Relaxed crystal structures

RbO3 (P21/c), relaxed in r2SCAN:
{"group": "P2_1/c", "cell": {"a": 6.426, "b": 5.964, "c": 8.756, "beta": 122.49}, "sites": [["Rb", "4e", 0.2267, 0.2443, 0.0851], ["O", "4e", 0.0955, 0.5627, 0.7901], ["O", "4e", 0.2828, 0.7057, 0.8885], ["O", "4e", 0.3201, 0.7493, 0.5525]]}

RbO3 (P21/c), relaxed in HSEsol:
{"group": "P2_1/c", "cell": {"a": 6.496, "b": 5.93, "c": 8.785, "beta": 123.88}, "sites": [["Rb", "4e", 0.2227, 0.2438, 0.0863], ["O", "4e", 0.1059, 0.5657, 0.7958], ["O", "4e", 0.2874, 0.7071, 0.8988], ["O", "4e", 0.3145, 0.7481, 0.5561]]}

CuV2O6 (P-1), relaxed in HSEsol:
{"group": "P-1", "cell": {"a": 3.564, "b": 4.965, "c": 6.699, "alpha": 99.94, "beta": 93.57, "gamma": 74.53}, "sites": [["Cu", "1a", 0, 0, 0], ["V", "2i", 0.7787, 0.4742, 0.6841], ["O", "2i", 0.9036, 0.1714, 0.7642], ["O", "2i", 0.7143, 0.7318, 0.878], ["O", "2i", 0.7375, 0.5011, 0.3941]]}
